Relaxed surfaces of HgSbInTe (R3m)

Miller indices refer to the conventional cell with roughly a = 4.6 Å, c = 23.0 Å. A slab's termination, or an adsorbate's site, needn't be the most stable one. Unless it was free, the lattice is the bulk crystal's, which may come from another functional.

A (0001) slab (4 Hg, 4 In, 4 Sb and 4 Te atoms), relaxed in r2SCAN+rVV10 with the first 8 atoms held:
16
Lattice="4.676 0 0 0 8.0991 0 0 0 26.0347" pbc="T T F"
In 0 2.7 10.226
In 2.338 6.749 10.226
Te 2.338 1.35 11.411
Te 0 5.399 11.411
Hg 2.338 1.35 14.624
Hg 0 5.399 14.624
Sb 0 0 14.902
Sb 2.338 4.05 14.902
Hg 1.088 0.64 7.325
Hg 1.25 4.689 7.325
Sb 4.047 2.741 7.467
Sb 2.967 6.791 7.467
In 4.672 0 17.698
In 2.342 4.049 17.698
Te 0.004 2.7 18.873
Te 2.334 6.749 18.873
